Relaxed structures from a DFT study of these cases:
- MoO2Cl2 adsorbed on a full inhibitor layer of butanethiol (bound by BuSH → C4H9S* + H*; 5.1 per nm²) on bare C54-TiSi2(001)
- the reaction [C4H9S]* + MoO2Cl2 → Cl* + [C4H9S]MoO2Cl at a full inhibitor layer of butanethiol (bound by BuSH → C4H9S* + H*; 5.1 per nm²) on bare C54-TiSi2(001)
- MoO2Cl2 adsorbed on a full inhibitor layer of butanethiol (bound by BuSH → C4H9S* + H*; 5.1 per nm²), less one molecule per cell, on bare C54-TiSi2(001)
- the reaction MoO2Cl2 → MoO2Cl* + Cl* at a full inhibitor layer of butanethiol (bound by BuSH → C4H9S* + H*; 5.1 per nm²), less one molecule per cell, on bare C54-TiSi2(001)

They can include metastable forms and reference structures, such as a clean host or a free molecule. Learned potentials proposed many of the starting structures, and made any amorphous part.

A slab (C28Cl2H70MoO2S7Si64Ti32), relaxed in r2SCAN+rVV10 with the first 48 atoms held:
206
Lattice="12.5473 0 0 -1.763 12.492 0 0 0 27.5" pbc="T T F"
Si 4.962 0.254 6
Ti 2.242 0.781 6
Si 12.07 1.307 6
Si 9.447 1.816 6
Ti 6.727 2.342 6
Si 4.008 2.869 6
Si 1.384 3.377 6
Ti 11.212 3.904 6
Si 8.493 4.43 6
Si 5.869 4.939 6
Ti 3.15 5.465 6
Si 0.43 5.992 6
Si 10.354 6.5 6
Ti 7.634 7.027 6
Si 4.915 7.553 6
Si 2.292 8.062 6
Ti -0.428 8.588 6
Si 9.4 9.115 6
Si 6.776 9.623 6
Ti 4.057 10.15 6
Si 1.338 10.676 6
Si -1.286 11.184 6
Ti 8.542 11.711 6
Si 5.822 12.238 6
Ti 0 0 8.127
Si 9.828 0.527 8.127
Si 7.204 1.035 8.127
Ti 4.485 1.562 8.127
Si 1.765 2.088 8.127
Si 11.689 2.596 8.127
Ti 8.97 3.123 8.127
Si 6.25 3.65 8.127
Si 3.627 4.158 8.127
Ti 0.907 4.684 8.127
Si 10.735 5.211 8.127
Si 8.112 5.719 8.127
Ti 5.392 6.246 8.127
Si 2.673 6.773 8.127
Si 0.049 7.281 8.127
Ti 9.877 7.808 8.127
Si 7.158 8.334 8.127
Si 4.534 8.842 8.127
Ti 1.815 9.369 8.127
Si -0.905 9.896 8.127
Si 9.019 10.404 8.127
Ti 6.299 10.931 8.127
Si 3.58 11.457 8.127
Si 0.956 11.965 8.127
Si -0.003 3.645 10.248
Si 6.3 7.261 10.241
Ti 3.586 7.802 10.234
Ti 8.092 9.335 10.245
Si 3.582 0.51 10.257
Si 0.931 1.04 10.253
Ti 10.774 1.563 10.323
Si 8.045 2.096 10.27
Si 5.45 2.576 10.296
Ti 2.693 3.166 10.301
Si 9.929 4.141 10.277
Ti 7.224 4.655 10.269
Si 4.495 5.185 10.31
Si 1.823 5.736 10.276
Ti 11.663 6.255 10.303
Si 8.93 6.769 10.27
Si 0.867 8.313 10.251
Si 10.758 8.865 10.27
Si 5.331 9.92 10.282
Si 2.771 10.422 10.318
Ti 0.007 10.936 10.343
Si 9.847 11.409 10.257
Si 7.208 11.991 10.281
Ti 6.282 0.008 10.371
Si 7.151 10.596 12.175
Si 11.503 0.177 12.296
Si 3.155 1.71 12.254
Si -0.411 4.789 12.294
Si 6.771 5.978 12.307
Si 3.876 6.505 12.345
Si 2.744 9.008 12.291
Si 0.275 9.388 12.334
Ti 8.552 0.86 12.439
Ti 0.482 2.321 12.416
Si 7.744 3.338 12.415
Si 10.947 7.567 12.423
Si 8.358 8.058 12.448
Ti 5.712 8.501 12.372
Si 10.323 2.921 12.497
Ti 4.948 3.776 12.476
Si 2.237 4.541 12.51
Ti 9.442 5.454 12.463
Ti 1.22 6.97 12.491
Ti 10.156 10.086 12.459
Ti 2.312 11.718 12.472
Si -0.324 12.371 12.515
Si 5.884 1.164 12.734
H 5.975 5.186 13.453
H 4.711 7.256 13.509
H 10.534 6.55 13.627
H 7.245 8.535 13.606
S 4.14 10.113 13.63
H 5.01 0.235 13.736
H 7.148 0.807 13.69
H 5.54 2.408 13.668
Si 8.254 11.743 13.86
S 3.289 3.785 14.415
S 0.69 11.615 14.436
S 11.622 2.202 14.456
S 8.522 4.449 14.504
S 0.724 6.679 14.766
S 9.346 10.15 14.887
H 7.227 6.471 14.997
H 3.425 6.108 15.052
H 11.422 4.489 15.17
H 3.479 1.154 15.27
H 3.218 8.623 15.305
C 3.667 9.619 15.341
H 1.717 1.187 15.42
H 0.837 9.027 15.367
C 3.78 5.181 15.506
H 4.87 5.167 15.508
C 2.609 0.571 15.572
C 11.933 3.612 15.578
H 0.459 3.818 15.568
C 7.758 5.728 15.598
H 2.9 10.338 15.639
H -0.728 8.309 15.739
H 10.727 11.98 15.68
H 9.562 6.882 15.786
C 0.355 8.146 15.793
H 5.525 10.517 15.973
H 7.037 5.206 16.23
H 5.469 8.771 16.164
C 10.246 11.129 16.163
C 4.874 9.686 16.267
C 8.841 6.376 16.441
Cl 7.938 0.773 16.49
H 11.025 10.451 16.52
O 5.635 3.054 16.769
C 3.241 5.016 16.913
H 2.173 5.258 16.919
H 7.733 8.162 16.9
H 8.636 12.337 16.873
C 2.717 0.11 17.014
H 10.353 3.151 16.96
C 11.441 3.271 16.975
H 9.384 5.594 16.98
H 1.882 12.033 17.149
H 3.343 3.976 17.23
H 1.862 7.629 17.231
C 0.801 7.905 17.229
H 0.135 11.917 17.247
H 11.859 2.306 17.285
C 9.296 11.557 17.264
C 8.267 7.372 17.441
H 8.654 10.715 17.545
H 3.952 6.949 17.555
H 0.263 7.043 17.637
Mo 6.94 2.439 17.666
H 11.432 5.303 17.67
H 10.088 8.509 17.689
C 4.44 9.891 17.717
H 1.188 9.953 17.737
H 1.819 1.899 17.811
H 3.573 1.904 17.83
H 3.915 10.851 17.791
H 5.053 5.627 17.883
C 3.993 5.907 17.895
C 2.699 1.271 18.004
C 11.839 4.338 17.99
H 0.382 4.45 17.983
H 3.713 9.121 17.998
O 8.043 3.659 18.081
H 7.53 6.861 18.071
C 0.602 9.117 18.13
H -0.447 9.432 18.094
H 12.464 0.391 18.213
C 9.355 7.986 18.31
H 6.339 10.652 18.415
C 10.017 12.076 18.501
H 6.126 8.915 18.669
C 5.614 9.88 18.685
H 9.889 7.214 18.871
H 10.643 11.279 18.92
H 8.95 8.704 19.027
H 10.201 0.914 19.158
C 3.442 5.792 19.309
H 2.383 6.059 19.339
C 2.685 0.781 19.446
H 10.274 3.905 19.423
C 11.361 4.009 19.397
Cl 6.193 1.394 19.549
H 3.539 0.128 19.64
C 10.801 0.089 19.551
C 0.994 8.848 19.575
H 1.776 0.215 19.661
H 11.795 3.067 19.743
H 3.535 4.766 19.675
H 2.048 8.57 19.653
H 5.286 10.074 19.707
H 8.35 11.789 19.857
H 3.973 6.445 20.005
H 0.406 8.027 19.994
H 11.647 4.787 20.108
H 2.74 1.613 20.151
H 0.835 9.728 20.201
H 11.318 0.448 20.444

A slab (C28Cl2H70MoO2S7Si64Ti32), relaxed in r2SCAN+rVV10 with the first 48 atoms held:
206
Lattice="12.5473 0 0 -1.763 12.492 0 0 0 27.5" pbc="T T F"
Si 4.962 0.254 6
Ti 2.242 0.781 6
Si 12.07 1.307 6
Si 9.447 1.816 6
Ti 6.727 2.342 6
Si 4.008 2.869 6
Si 1.384 3.377 6
Ti 11.212 3.904 6
Si 8.493 4.43 6
Si 5.869 4.939 6
Ti 3.15 5.465 6
Si 0.43 5.992 6
Si 10.354 6.5 6
Ti 7.634 7.027 6
Si 4.915 7.553 6
Si 2.292 8.062 6
Ti -0.428 8.588 6
Si 9.4 9.115 6
Si 6.776 9.623 6
Ti 4.057 10.15 6
Si 1.338 10.676 6
Si -1.286 11.184 6
Ti 8.542 11.711 6
Si 5.822 12.238 6
Ti 0 0 8.127
Si 9.828 0.527 8.127
Si 7.204 1.035 8.127
Ti 4.485 1.562 8.127
Si 1.765 2.088 8.127
Si 11.689 2.596 8.127
Ti 8.97 3.123 8.127
Si 6.25 3.65 8.127
Si 3.627 4.158 8.127
Ti 0.907 4.684 8.127
Si 10.735 5.211 8.127
Si 8.112 5.719 8.127
Ti 5.392 6.246 8.127
Si 2.673 6.773 8.127
Si 0.049 7.281 8.127
Ti 9.877 7.808 8.127
Si 7.158 8.334 8.127
Si 4.534 8.842 8.127
Ti 1.815 9.369 8.127
Si -0.905 9.896 8.127
Si 9.019 10.404 8.127
Ti 6.299 10.931 8.127
Si 3.58 11.457 8.127
Si 0.956 11.965 8.127
Si 3.578 0.518 10.248
Si 9.914 4.153 10.249
Ti 7.205 4.671 10.249
Si 6.296 7.269 10.243
Ti 3.589 7.795 10.228
Si 0.878 8.299 10.24
Ti 6.264 0.007 10.344
Si 0.937 1.063 10.268
Ti 10.781 1.543 10.306
Si 8.043 2.094 10.256
Si 5.451 2.582 10.296
Ti 2.686 3.17 10.293
Si -0.006 3.637 10.26
Si 4.48 5.19 10.307
Si 1.826 5.738 10.274
Ti -0.877 6.234 10.308
Si 8.928 6.774 10.281
Si 10.764 8.843 10.264
Ti 8.089 9.347 10.27
Si 5.332 9.925 10.283
Si 2.781 10.403 10.307
Ti 0.012 10.94 10.336
Si 9.845 11.407 10.278
Si 7.193 12.028 10.33
Si 7.149 10.615 12.228
Si 11.629 0.165 12.322
Si 3.146 1.722 12.251
Si 10.246 2.964 12.334
Si -0.412 4.771 12.321
Si 6.75 5.984 12.309
Si 2.744 8.986 12.289
Si 0.298 9.389 12.301
Si 7.642 3.337 12.355
Ti 9.408 5.422 12.448
Si 3.856 6.516 12.357
Si 10.932 7.522 12.422
Ti 5.719 8.512 12.365
Ti 10.21 10.014 12.444
Ti 2.322 11.71 12.432
Ti 0.454 2.331 12.504
Ti 4.939 3.783 12.469
Si 2.233 4.537 12.505
Ti 1.198 6.964 12.487
Si 8.361 8.054 12.461
Si -0.278 12.378 12.523
Ti 8.522 0.948 12.57
Si 5.796 1.205 12.674
H 5.95 5.168 13.45
H 4.711 7.261 13.507
H 7.006 0.874 13.634
H 10.487 6.472 13.602
H 7.251 8.527 13.617
S 4.147 10.109 13.596
H 4.951 0.253 13.691
H 5.503 2.446 13.66
Si 8.412 11.668 13.848
O 9.202 0.378 14.405
S 3.27 3.754 14.39
S 0.75 11.514 14.378
S 8.542 4.182 14.492
S 11.997 2.081 14.727
S 0.505 6.673 14.73
H -0.04 9.009 14.946
S 9.379 10.156 15.029
H 4.307 5.809 15.141
H 2.958 1.246 15.186
H 6.805 5.672 15.21
H 8.799 7.101 15.181
H 3.701 8.44 15.272
C 3.8 9.528 15.306
H 0.867 3.885 15.492
C 3.59 5.115 15.588
C -0.115 8.151 15.614
H 2.84 9.959 15.59
C 2.776 0.287 15.676
Mo 8.832 1.944 15.724
C 7.721 5.324 15.693
H 2.647 5.644 15.748
H 11.369 7.965 15.809
O 7.193 1.814 15.945
C -0.001 3.379 15.912
H 5.876 9.558 15.882
H -1.04 10.79 15.913
H 11.737 4.106 15.999
H 3.073 12.259 15.991
C 8.601 6.499 16.076
H 1.834 0.352 16.224
C 4.922 9.974 16.229
C 10.491 10.997 16.245
H 5.035 11.064 16.188
H 10.304 12.07 16.176
H 9.568 6.132 16.437
H 7.457 4.711 16.553
C 2.162 12.384 16.587
H 5.041 3.95 16.673
H 1.7 8.464 16.722
H 6.899 7.571 16.837
C 4.118 4.507 16.873
C 0.623 8.418 16.915
H 1.208 2.107 17.146
C 7.934 7.366 17.142
H 1.945 11.417 17.059
Cl 9.589 0.256 17.208
H 4.434 1.88 17.165
H 3.39 3.779 17.245
H 8.431 8.339 17.162
C 0.32 2.739 17.253
H 0.331 9.415 17.271
Cl 9.56 3.41 17.425
H 12.041 2.087 17.552
H 5.167 6.229 17.621
H 0.659 6.409 17.642
C 10.245 10.477 17.648
C 4.186 0.941 17.662
H 4.547 8.441 17.688
H 10.516 9.416 17.71
C 4.652 9.532 17.665
H 9.182 10.553 17.891
H 6.249 0.411 18.036
C 4.371 5.553 17.951
C 0.356 7.394 18.006
H 3.686 9.936 17.989
H 1.39 4.427 18.062
H 3.471 6.168 18.073
H 3.266 1.116 18.233
H -0.725 7.328 18.188
H 6.717 9.58 18.318
C 0.566 3.763 18.354
H -0.429 11.23 18.418
H -0.322 4.395 18.458
C 7.964 6.748 18.534
C 5.321 0.549 18.595
H 7.5 5.76 18.555
C 5.745 9.971 18.629
H 10.763 12.334 18.587
H 5.832 11.058 18.657
C -1.497 11.28 18.667
H 8.995 6.623 18.875
H 2.163 7.79 19.136
H 3.336 12.111 19.125
H 5.631 4.278 19.171
H 5.503 1.323 19.343
C 4.746 4.911 19.279
H 7.442 7.376 19.258
C 1.084 7.724 19.3
H 1.779 2.468 19.605
H 3.932 4.281 19.647
H 5.544 9.617 19.642
C 0.887 3.097 19.685
H 0.757 8.687 19.701
H 0.06 2.459 20.005
H 4.963 5.662 20.041
H 0.91 6.967 20.067
C 10.821 10.786 20.088
H 11.091 9.732 20.186
H 9.769 10.886 20.364
H 1.067 3.832 20.471
H -1.135 11.353 20.809

A slab (C28H70S7Si64Ti32), relaxed in r2SCAN+rVV10 with the first 48 atoms held:
201
Lattice="12.5473 0 0 -1.763 12.492 0 0 0 27.5" pbc="T T F"
Si 4.962 0.254 6
Ti 2.242 0.781 6
Si 12.07 1.307 6
Si 9.447 1.816 6
Ti 6.727 2.342 6
Si 4.008 2.869 6
Si 1.384 3.377 6
Ti 11.212 3.904 6
Si 8.493 4.43 6
Si 5.869 4.939 6
Ti 3.15 5.465 6
Si 0.43 5.992 6
Si 10.354 6.5 6
Ti 7.634 7.027 6
Si 4.915 7.553 6
Si 2.292 8.062 6
Ti -0.428 8.588 6
Si 9.4 9.115 6
Si 6.776 9.623 6
Ti 4.057 10.15 6
Si 1.338 10.676 6
Si -1.286 11.184 6
Ti 8.542 11.711 6
Si 5.822 12.238 6
Ti 0 0 8.127
Si 9.828 0.527 8.127
Si 7.204 1.035 8.127
Ti 4.485 1.562 8.127
Si 1.765 2.088 8.127
Si 11.689 2.596 8.127
Ti 8.97 3.123 8.127
Si 6.25 3.65 8.127
Si 3.627 4.158 8.127
Ti 0.907 4.684 8.127
Si 10.735 5.211 8.127
Si 8.112 5.719 8.127
Ti 5.392 6.246 8.127
Si 2.673 6.773 8.127
Si 0.049 7.281 8.127
Ti 9.877 7.808 8.127
Si 7.158 8.334 8.127
Si 4.534 8.842 8.127
Ti 1.815 9.369 8.127
Si -0.905 9.896 8.127
Si 9.019 10.404 8.127
Ti 6.299 10.931 8.127
Si 3.58 11.457 8.127
Si 0.956 11.965 8.127
Si 0.003 3.646 10.242
Si 6.291 7.267 10.238
Ti 3.584 7.802 10.232
Si 0.871 8.3 10.248
Si 3.578 0.518 10.26
Si 0.939 1.036 10.253
Ti 10.782 1.55 10.289
Si 8.048 2.095 10.264
Si 5.445 2.58 10.296
Ti 2.692 3.168 10.303
Si 9.916 4.154 10.258
Ti 7.214 4.66 10.264
Si 4.486 5.191 10.315
Si 1.824 5.735 10.291
Ti 11.661 6.251 10.316
Si 8.928 6.774 10.272
Si 10.754 8.869 10.273
Ti 8.088 9.342 10.256
Si 5.332 9.928 10.28
Si 2.772 10.413 10.32
Ti 0.008 10.937 10.339
Si 9.85 11.416 10.271
Si 7.208 11.992 10.291
Ti 6.279 0.016 10.37
Si 7.18 10.611 12.202
Si 11.482 0.205 12.322
Si 3.157 1.715 12.262
Si 10.234 2.946 12.327
Si -0.413 4.761 12.311
Si 6.762 5.99 12.297
Si 2.734 8.989 12.305
Si 0.267 9.387 12.311
Ti 0.472 2.328 12.427
Si 7.693 3.337 12.422
Si 3.853 6.52 12.355
Si 10.924 7.569 12.421
Ti 5.72 8.51 12.36
Ti 8.561 0.877 12.456
Ti 4.95 3.778 12.484
Si 2.233 4.523 12.53
Ti 9.418 5.465 12.458
Ti 1.196 6.966 12.517
Si 8.354 8.057 12.459
Ti 10.147 10.092 12.471
Ti 2.325 11.721 12.459
Si -0.331 12.366 12.509
Si 5.909 1.182 12.734
H 5.957 5.185 13.433
H 4.716 7.262 13.505
H 10.502 6.536 13.624
H 7.233 8.529 13.619
S 4.168 10.127 13.58
H 5.003 0.252 13.711
H 7.159 0.824 13.736
H 5.526 2.408 13.681
Si 8.249 11.788 13.909
S 0.728 11.542 14.41
S 3.35 3.827 14.452
S 8.54 4.303 14.481
S -0.134 1.95 14.663
S 0.607 6.711 14.815
H -0.157 8.992 14.906
S 9.346 10.185 14.933
H 2.893 1.318 15.076
H 6.817 5.898 15.113
H 3.135 6.134 15.109
H 11.326 3.989 15.345
C 3.875 9.634 15.326
H 4.779 5.514 15.378
H 8.905 7.133 15.386
H 3.797 8.545 15.362
C 3.717 5.293 15.494
C 2.764 0.386 15.629
C 7.649 5.425 15.639
C -0.16 8.168 15.619
H 2.918 10.068 15.617
C -0.39 3.398 15.743
H 0.506 4.02 15.7
H 11.342 7.899 15.814
H 5.965 9.707 15.837
H 10.406 12.159 15.847
H 3.076 12.393 15.908
H -1.157 10.708 16.018
H 5.134 11.24 16.007
C 10.385 11.108 16.146
H 1.843 0.476 16.21
C 8.559 6.498 16.209
C 5.024 10.162 16.172
H 7.239 4.776 16.418
C 3.958 0.111 16.524
H 9.453 6.044 16.652
H 1.589 8.749 16.729
H 4.46 2.168 16.762
H 6.898 7.722 16.814
C 3.376 5.036 16.949
C 0.52 8.595 16.91
H 2.307 4.81 17.042
H 11.007 2.252 17.148
H 2.009 11.713 17.138
C 11.872 2.926 17.159
C 7.839 7.358 17.247
H 0.117 9.579 17.186
H 3.916 4.156 17.313
C 4.256 1.312 17.413
H 8.442 8.251 17.436
H 0.178 2.334 17.514
H 3.128 7.095 17.501
H 4.78 6.516 17.607
C 9.89 10.932 17.566
H 8.853 11.276 17.644
C 4.812 9.89 17.659
H 6.343 0.865 17.765
H 10.779 4.673 17.767
C 3.739 6.24 17.809
H 4.695 8.814 17.818
H 9.89 9.869 17.833
H 0.835 6.702 17.869
H 3.363 1.568 17.995
H 3.871 10.353 17.978
C 11.62 4.071 18.129
H -0.059 4.737 18.134
C 0.332 7.649 18.085
H -0.734 7.411 18.191
H 6.898 9.915 18.238
H 12.49 0.276 18.304
C 5.438 1.077 18.34
H 6.937 5.76 18.432
H 6.104 11.484 18.365
C 5.963 10.411 18.509
H -0.744 11.393 18.451
C 7.566 6.644 18.566
C 10.757 11.704 18.559
H 5.258 0.228 19.004
H 5.639 1.951 18.964
H 8.501 6.316 19.028
C 3.563 5.975 19.297
H 7.057 7.302 19.274
H 1.923 8.502 19.286
C 0.863 8.25 19.379
C 11.338 3.58 19.543
H 2.529 5.708 19.529
H 10.459 2.931 19.562
H 4.2 5.148 19.62
H 0.328 9.172 19.625
H 5.785 10.237 19.572
H -0.366 3.003 19.931
H 3.822 6.85 19.896
C 10.3 11.501 19.996
H 9.261 11.815 20.12
H 11.157 4.408 20.231
H 0.757 7.566 20.223
H 10.362 10.447 20.281
H -1.639 12.074 20.697

A slab (C28H70S7Si64Ti32), relaxed in r2SCAN+rVV10 with the first 48 atoms held:
201
Lattice="12.5473 0 0 -1.763 12.492 0 0 0 27.5" pbc="T T F"
Si 4.962 0.254 6
Ti 2.242 0.781 6
Si 12.07 1.307 6
Si 9.447 1.816 6
Ti 6.727 2.342 6
Si 4.008 2.869 6
Si 1.384 3.377 6
Ti 11.212 3.904 6
Si 8.493 4.43 6
Si 5.869 4.939 6
Ti 3.15 5.465 6
Si 0.43 5.992 6
Si 10.354 6.5 6
Ti 7.634 7.027 6
Si 4.915 7.553 6
Si 2.292 8.062 6
Ti -0.428 8.588 6
Si 9.4 9.115 6
Si 6.776 9.623 6
Ti 4.057 10.15 6
Si 1.338 10.676 6
Si -1.286 11.184 6
Ti 8.542 11.711 6
Si 5.822 12.238 6
Ti 0 0 8.127
Si 9.828 0.527 8.127
Si 7.204 1.035 8.127
Ti 4.485 1.562 8.127
Si 1.765 2.088 8.127
Si 11.689 2.596 8.127
Ti 8.97 3.123 8.127
Si 6.25 3.65 8.127
Si 3.627 4.158 8.127
Ti 0.907 4.684 8.127
Si 10.735 5.211 8.127
Si 8.112 5.719 8.127
Ti 5.392 6.246 8.127
Si 2.673 6.773 8.127
Si 0.049 7.281 8.127
Ti 9.877 7.808 8.127
Si 7.158 8.334 8.127
Si 4.534 8.842 8.127
Ti 1.815 9.369 8.127
Si -0.905 9.896 8.127
Si 9.019 10.404 8.127
Ti 6.299 10.931 8.127
Si 3.58 11.457 8.127
Si 0.956 11.965 8.127
Si 8.057 2.097 10.23
Si -0.005 3.632 10.243
Ti 7.197 4.684 10.237
Si 0.884 8.3 10.25
Si 5.331 9.854 10.22
Si 3.564 0.516 10.273
Si 0.926 1.042 10.267
Ti 10.777 1.555 10.277
Si 5.412 2.595 10.297
Ti 2.689 3.157 10.315
Si 9.89 4.183 10.258
Si 4.486 5.185 10.306
Si 1.826 5.719 10.281
Ti 11.663 6.244 10.306
Si 8.924 6.776 10.275
Si 6.314 7.242 10.287
Ti 3.606 7.803 10.25
Si 10.742 8.852 10.262
Si 2.749 10.421 10.314
Ti 0.006 10.946 10.337
Si 9.875 11.427 10.256
Si 7.232 11.976 10.263
Ti 6.283 0.006 10.399
Ti 8.051 9.403 10.387
Si 5.555 11.108 12.218
Si 11.357 0.143 12.309
Si 3.147 1.702 12.285
Si 10.241 2.972 12.311
Si 7.684 3.289 12.264
Si -0.401 4.769 12.306
Si 3.854 6.457 12.336
Si 2.765 8.983 12.302
Si 0.345 9.421 12.31
Ti 8.542 0.847 12.393
Si 6.802 5.915 12.356
Si 10.968 7.55 12.408
Ti 5.729 8.524 12.432
Ti 10.282 10.052 12.446
Ti 0.419 2.312 12.476
Ti 4.966 3.784 12.505
Si 2.214 4.508 12.548
Ti 9.446 5.454 12.546
Ti 1.216 6.962 12.482
Si 8.356 7.981 12.461
Ti 2.32 11.691 12.504
Si -0.39 12.366 12.515
Si 7.872 10.925 12.646
Si 5.9 1.236 12.77
H 4.793 7.178 13.448
H 6.012 5.166 13.521
H 10.577 6.536 13.601
H 7.236 8.396 13.65
H 5.058 0.235 13.732
H 7.185 0.887 13.746
H 5.53 2.442 13.741
S 4.018 9.85 13.935
S 3.32 3.787 14.432
S 0.653 11.554 14.419
S 8.867 10.134 14.589
S -0.02 2.016 14.756
S 8.847 4.913 14.784
S 0.622 6.757 14.773
H 10.854 0.013 14.961
H 2.808 8.097 15.077
H 0.422 9.135 15.083
H 3.077 1.243 15.232
H 0.144 4.38 15.242
H 4.276 5.903 15.157
H -1.124 8.32 15.229
C 3.316 8.99 15.444
H 9.111 7.203 15.543
C -0.068 8.269 15.523
C 3.701 5.115 15.648
C 9.315 11.617 15.556
C 2.809 0.302 15.718
H 10.398 11.597 15.699
C -0.206 3.507 15.789
H 2.578 9.683 15.849
H 5.175 8.049 15.943
H 3.038 12.041 15.948
H 11.269 3.641 15.971
H 2.749 5.532 15.986
C 9.365 6.224 15.957
H 10.458 6.163 16.03
H 1.886 0.462 16.278
H 5.545 10.488 16.335
H 5.42 4.062 16.406
C 4.409 8.664 16.433
C 2.175 12.258 16.586
H 7.497 11.696 16.692
C 4.476 4.47 16.788
H 1.619 3.171 16.856
C 8.575 11.66 16.881
C 0.05 8.317 17.035
H 1.864 11.308 17.04
H 10.586 1.287 17.139
C 0.563 3.349 17.091
C 5.064 9.864 17.099
H -0.27 10.446 17.115
H 3.897 3.62 17.166
H 7.627 6.108 17.209
H 3.954 8.029 17.203
H 4.704 1.661 17.25
C 8.716 6.029 17.316
H 1.108 8.337 17.327
H 10.823 9.491 17.293
H 8.761 10.737 17.443
H 0.841 5.443 17.464
H -0.373 7.409 17.476
H 0.209 2.459 17.624
H 5.392 6.239 17.615
C -0.672 9.543 17.591
H 4.291 10.484 17.567
C 10.756 0.372 17.718
C 4.364 0.723 17.698
H 8.915 5.012 17.675
H 6.883 8.844 17.672
H 11.837 0.323 17.898
C 0.442 4.572 17.993
C 4.76 5.413 17.953
H 9.061 8.055 17.951
C 6.085 9.428 18.139
H 5.237 0.293 18.201
H -0.62 4.787 18.173
H 2.417 1.509 18.285
H 3.818 5.861 18.293
C 9.208 7.042 18.344
H 10.289 6.922 18.474
H 6.547 10.279 18.641
C 3.27 0.989 18.725
H 6.39 4.259 18.793
H 8.931 0.511 18.877
H 5.616 8.801 18.902
C 10.009 0.445 19.042
H 2.902 0.051 19.15
C 5.434 4.684 19.108
C -0.565 9.661 19.104
H 2.227 4.172 19.156
C 1.167 4.386 19.318
H 0.479 9.744 19.419
H 3.637 1.605 19.548
H 4.807 3.864 19.467
H -1.096 10.539 19.476
H 10.31 1.319 19.624
H 7.434 7.058 19.586
H -0.988 8.781 19.596
C 8.511 6.904 19.689
H 8.435 12.048 19.651
H 0.749 3.547 19.881
H 1.099 5.277 19.945
H 5.627 5.352 19.949
H 8.661 5.905 20.107
H 8.884 7.631 20.413
